Relaxed structures from a DFT study of the recoil ejection of C from the surface of bare TaC(100)

They can include metastable forms, forms that only their symmetry keeps from distorting, and reference structures, such as a clean host or a free molecule. Many lattices were held, and may come from another functional. Learned potentials proposed many of the starting structures, and made any amorphous part.

A slab (32 C and 32 Ta atoms), relaxed in r2SCAN with the first 32 atoms held:
64
Lattice="8.9072 0 0 0 8.9072 0 0 0 20.7" pbc="T T F"
C 0 0 2
Ta 2.227 0 2
C 4.454 0 2
Ta 6.68 0 2
Ta 0 2.227 2
C 2.227 2.227 2
Ta 4.454 2.227 2
C 6.68 2.227 2
C 0 4.454 2
Ta 2.227 4.454 2
C 4.454 4.454 2
Ta 6.68 4.454 2
Ta 0 6.68 2
C 2.227 6.68 2
Ta 4.454 6.68 2
C 6.68 6.68 2
Ta 0 0 4.227
C 2.227 0 4.227
Ta 4.454 0 4.227
C 6.68 0 4.227
C 0 2.227 4.227
Ta 2.227 2.227 4.227
C 4.454 2.227 4.227
Ta 6.68 2.227 4.227
Ta 0 4.454 4.227
C 2.227 4.454 4.227
Ta 4.454 4.454 4.227
C 6.68 4.454 4.227
C 0 6.68 4.227
Ta 2.227 6.68 4.227
C 4.454 6.68 4.227
Ta 6.68 6.68 4.227
C 0 0 6.49
Ta 2.227 0 6.479
C 4.454 0 6.49
Ta 6.681 0 6.479
Ta 0 2.227 6.479
C 2.227 2.227 6.49
Ta 4.454 2.227 6.479
C 6.68 2.227 6.49
C 0 4.454 6.49
Ta 2.227 4.454 6.479
C 4.454 4.454 6.49
Ta 6.681 4.454 6.479
Ta 0 6.68 6.479
C 2.227 6.68 6.49
Ta 4.454 6.68 6.479
C 6.68 6.68 6.49
Ta 0 0 8.605
Ta 4.454 0 8.605
Ta 2.227 2.227 8.605
Ta 6.681 2.227 8.605
Ta 0 4.454 8.605
Ta 4.454 4.454 8.605
Ta 2.227 6.681 8.605
Ta 6.681 6.681 8.605
C 2.227 0 8.785
C 6.681 0 8.785
C 0 2.227 8.785
C 4.454 2.227 8.785
C 2.227 4.454 8.785
C 6.681 4.454 8.785
C 0 6.681 8.784
C 4.454 6.681 8.785
